Relaxed structures: I4/mmm Ba2ZrO4(001) on F-43m CdSe(110)

3 cells of Ba2ZrO4(001) on 2 of CdSe(110), with [010] along [1-10]; the film is strained by +3.3% and −2.6% in the plane and +0.0% along its normal. The learned potential PET-MAD placed the film on the substrate, for up to three pairs of terminations. DFT then relaxed up to 6 Å on each side of the interface, with the rest of the substrate held and the rest of the film rigid, and the same atoms of each slab alone.

The interface (18 Ba, 22 Cd, 36 O, 22 Se and 9 Zr atoms), relaxed in r2SCAN+rVV10:
107
Lattice="4.3211 0 0 0 12.2218 0 0 0 56" pbc="T T F"
Se 2.166 1.693 6.951
Se 2.166 7.804 6.951
Cd 0.005 0.479 7.683
Cd 0.005 6.59 7.683
Cd 2.165 3.071 9.175
Cd 2.165 9.182 9.175
Se 0.004 4.598 9.345
Se 0.004 10.708 9.345
Se 2.165 1.574 11.413
Se 2.165 7.685 11.413
Cd 0.005 0.041 11.502
Cd 0.005 6.152 11.502
Cd 2.161 3.056 13.607
Se 0 4.583 13.607
Cd 2.161 9.166 13.607
Se 0 10.694 13.607
Cd 0 0 15.768
Se 2.161 1.528 15.768
Cd 0 6.111 15.768
Se 2.161 7.639 15.768
Cd 2.161 3.056 17.928
Se 0 4.583 17.928
Cd 2.161 9.166 17.928
Se 0 10.694 17.928
Cd 0 0 20.089
Se 2.161 1.528 20.089
Cd 0 6.111 20.089
Se 2.161 7.639 20.089
Cd 2.161 3.056 22.25
Se 0 4.583 22.25
Cd 2.161 9.166 22.25
Se 0 10.694 22.25
Se 2.162 1.457 24.329
Cd 0.002 6.16 24.344
Se 2.162 7.689 24.438
Cd 0.002 12.151 24.5
Cd 2.163 3.006 26.445
Se 0.003 4.555 26.463
Cd 2.164 9.337 26.524
Se 0.004 10.8 26.788
Cd 0.005 6.574 28.058
Se 2.169 1.522 28.548
Se 2.165 7.797 28.73
Cd 0.009 0.161 29.119
O 0.007 11.971 31.257
Ba 2.185 10.029 31.517
Ba 2.176 2.185 31.625
O 0.005 4.265 31.589
Ba 2.179 6.095 31.612
O 0.001 7.977 31.6
O 0.007 2.003 33.346
O 2.17 12.2 33.415
O 0.002 10.16 33.502
Zr 0.016 12.183 33.481
Zr 0.014 4.068 33.62
O 2.17 4.059 33.643
Zr 0.015 8.113 33.607
O 2.168 8.119 33.623
O 0.006 6.084 33.878
Ba 2.176 10.159 35.537
O 0.011 0.009 35.557
Ba 2.175 1.998 35.55
Ba 2.173 6.106 35.589
O 0.009 3.832 35.737
O 0.006 8.272 35.761
O 2.173 2.011 38.169
O 2.173 6.085 38.169
O 2.173 10.159 38.169
Ba 0.013 4.048 38.305
Ba 0.013 8.122 38.305
Ba 0.013 12.196 38.305
O 0.013 2.011 40.288
Zr 2.173 2.011 40.288
O 2.173 4.048 40.288
O 0.013 6.085 40.288
Zr 2.173 6.085 40.288
O 2.173 8.122 40.288
O 0.013 10.159 40.288
Zr 2.173 10.159 40.288
O 2.173 12.196 40.288
Ba 0.013 4.048 42.27
Ba 0.013 8.122 42.27
Ba 0.013 12.196 42.27
O 2.173 2.011 42.406
O 2.173 6.085 42.406
O 2.173 10.159 42.406
O 0.006 4.057 44.861
O 0.006 8.131 44.861
O 0.006 12.205 44.861
Ba 2.17 2.012 45.004
Ba 2.17 6.086 45.004
Ba 2.17 10.16 45.004
O 4.306 2.015 46.982
O 2.161 4.049 47.02
Zr 0.013 4.051 47.009
O 4.306 6.089 46.982
Zr 0.013 8.125 47.009
O 2.161 8.123 47.02
O 4.306 10.163 46.982
Zr 0.013 12.199 47.009
O 2.161 12.197 47.02
Ba 2.178 2.015 48.947
Ba 2.178 6.089 48.947
Ba 2.178 10.163 48.947
O 4.32 4.053 49.068
O 4.32 8.127 49.068
O 4.32 12.201 49.068

The strained slab of I4/mmm Ba2ZrO4(001) alone (18 Ba, 36 O and 9 Zr atoms), relaxed in r2SCAN+rVV10:
63
Lattice="4.3211 0 0 0 12.2218 0 0 0 30.72" pbc="T T F"
O 4.173 0.004 6.575
O 4.173 4.078 6.575
O 4.173 8.151 6.575
Ba 2.304 2.04 6.678
Ba 2.303 6.114 6.678
Ba 2.303 10.188 6.678
Zr 0.034 0.003 8.636
O 2.116 0.003 8.63
Zr 0.034 4.077 8.636
O 2.116 4.077 8.63
Zr 0.034 8.151 8.636
O 2.115 8.151 8.63
O 4.223 2.04 8.651
O 4.222 6.114 8.652
O 4.222 10.188 8.652
Ba 2.191 2.04 10.639
Ba 2.191 6.114 10.639
Ba 2.191 10.188 10.639
O 4.259 0.003 10.768
O 4.259 4.077 10.769
O 4.258 8.151 10.768
O 2.172 2.038 13.24
O 2.172 6.112 13.24
O 2.172 10.186 13.24
Ba 0.012 0.001 13.376
Ba 0.012 4.075 13.376
Ba 0.012 8.149 13.376
O 2.172 0.001 15.359
O 0.012 2.038 15.359
Zr 2.172 2.038 15.359
O 2.172 4.075 15.359
O 0.012 6.112 15.359
Zr 2.172 6.112 15.359
O 2.172 8.149 15.359
O 0.012 10.186 15.359
Zr 2.172 10.186 15.359
Ba 0.012 0.001 17.341
Ba 0.012 4.075 17.341
Ba 0.012 8.149 17.341
O 2.172 2.038 17.477
O 2.172 6.112 17.477
O 2.172 10.186 17.477
O 0.006 0.01 19.932
O 0.006 4.084 19.932
O 0.006 8.158 19.932
Ba 2.169 2.039 20.075
Ba 2.169 6.113 20.075
Ba 2.169 10.187 20.075
Zr 0.013 0.004 22.08
O 2.16 0.002 22.091
O 4.305 2.042 22.053
Zr 0.013 4.077 22.08
O 2.16 4.076 22.091
O 4.305 6.116 22.053
O 2.16 8.15 22.091
Zr 0.013 8.151 22.08
O 4.305 10.19 22.053
Ba 2.177 2.042 24.018
Ba 2.177 6.116 24.018
Ba 2.177 10.189 24.018
O 4.319 0.005 24.139
O 4.319 4.079 24.139
O 4.319 8.153 24.139
